Relaxed structures: Cd0.75Mg0.25Se/Cd0.1875Mg0.8125Se on ZnTe(001)

Each layer is strained to the substrate's lattice, and an alloy is one quasirandom cell.

Bulk Cd0.1875Mg0.8125Se, strained in its (001) plane (3 Cd, 13 Mg and 16 Se atoms), relaxed in r2SCAN+rVV10:
32
Lattice="8.6083 0 0 0 8.6083 0 0 0 11.5677" pbc="T T T"
Cd 0 0 0.716
Mg 4.304 0 0.702
Mg 0.001 4.304 0.741
Mg 4.304 4.305 0.741
Se 2.21 0 2.197
Se 6.399 0 2.197
Se 2.157 4.304 2.156
Se 6.452 4.304 2.156
Mg 2.179 2.172 3.592
Mg 6.428 2.172 3.592
Mg 2.179 6.438 3.592
Mg 6.428 6.438 3.591
Se 0 2.147 4.963
Se 0 6.458 4.963
Se 4.304 2.148 5.064
Se 4.304 6.461 5.063
Mg 4.304 0.001 6.523
Cd 0 4.303 6.509
Mg 4.304 4.305 6.476
Cd 0.001 8.606 6.525
Se 2.204 0 8.019
Se 6.405 0 8.018
Se 2.213 4.304 7.979
Se 6.395 4.304 7.978
Mg 2.177 2.173 9.42
Mg 6.432 2.173 9.42
Mg 2.177 6.436 9.42
Mg 6.432 6.436 9.42
Se 0 2.212 10.802
Se 0 6.396 10.802
Se 4.305 2.163 10.872
Se 4.305 6.445 10.872

A superlattice of the two layers (23 Cd, 25 Mg and 48 Se atoms), relaxed in r2SCAN:
96
Lattice="8.6083 0 0 0 8.6083 0 0 0 35.4764" pbc="T T T"
Cd 0.003 0 0.727
Cd 4.304 0.002 0.699
Cd 0 4.303 0.744
Mg 4.3 4.308 0.736
Se 2.208 4.309 2.223
Se 6.397 4.305 2.214
Se 2.163 8.602 2.262
Se 6.448 8.604 2.254
Cd 2.184 2.163 3.781
Cd 6.425 2.163 3.776
Cd 2.181 6.444 3.799
Cd 6.428 6.442 3.783
Se 8.606 2.155 5.271
Se 8.6 6.452 5.294
Se 4.307 2.153 5.374
Se 4.313 6.454 5.389
Mg 4.315 0.004 6.79
Cd 8.589 0.008 6.825
Mg 4.316 4.299 6.791
Cd 8.589 4.295 6.827
Se 2.213 0.003 8.263
Se 6.388 0.056 8.314
Se 6.391 4.242 8.307
Se 2.211 4.301 8.255
Cd 2.184 2.155 9.811
Mg 6.435 2.152 9.806
Cd 2.181 6.453 9.798
Cd 6.431 6.451 9.781
Se 8.562 2.151 11.25
Se 4.365 2.205 11.33
Se 8.606 6.456 11.294
Se 4.308 6.407 11.375
Cd 4.314 0.014 12.827
Cd 8.607 0.013 12.819
Mg 4.308 4.294 12.825
Cd 8.603 4.29 12.824
Se 2.204 4.297 14.294
Se 6.401 4.301 14.309
Se 2.152 0.007 14.36
Se 6.464 0.002 14.376
Cd 2.168 2.174 15.883
Cd 6.444 2.174 15.889
Cd 2.167 6.435 15.869
Cd 6.444 6.433 15.882
Se 0.004 2.217 17.413
Se 0.005 6.393 17.406
Se 4.301 6.45 17.449
Se 4.304 2.159 17.458
Mg 4.303 8.607 18.846
Cd 0.002 -0.001 18.875
Mg 0.002 4.306 18.901
Mg 4.304 4.307 18.868
Se 2.219 0 20.347
Se 6.391 0 20.344
Se 2.165 4.305 20.307
Se 6.445 4.305 20.304
Mg 2.183 2.161 21.741
Mg 6.426 2.161 21.739
Mg 2.183 6.448 21.742
Mg 6.426 6.448 21.74
Se 0 2.151 23.097
Se 0 6.458 23.098
Se 4.305 2.155 23.206
Se 4.305 6.455 23.206
Mg 4.305 0.001 24.634
Cd 0 4.304 24.647
Mg 4.305 4.305 24.624
Cd 0.001 0 24.652
Se 2.211 0.001 26.133
Se 6.399 0.001 26.133
Se 2.215 4.305 26.12
Se 6.394 4.305 26.12
Mg 2.173 2.159 27.538
Mg 6.436 2.159 27.538
Mg 2.174 6.451 27.538
Mg 6.436 6.451 27.538
Se 0 2.206 28.917
Se 0 6.404 28.917
Se 4.305 2.154 28.989
Se 4.305 6.455 28.989
Cd 0 0 30.41
Mg 4.304 0.001 30.401
Mg 0 4.305 30.405
Mg 4.305 4.305 30.409
Se 2.151 4.305 31.828
Se 6.457 4.305 31.828
Se 2.211 0.001 31.891
Se 6.397 0.001 31.892
Mg 2.167 2.172 33.273
Mg 6.441 2.172 33.274
Mg 2.166 6.438 33.275
Mg 6.442 6.438 33.276
Se 0 2.156 34.657
Se 4.303 2.221 34.71
Se 4.303 6.391 34.708
Se 0 6.451 34.658
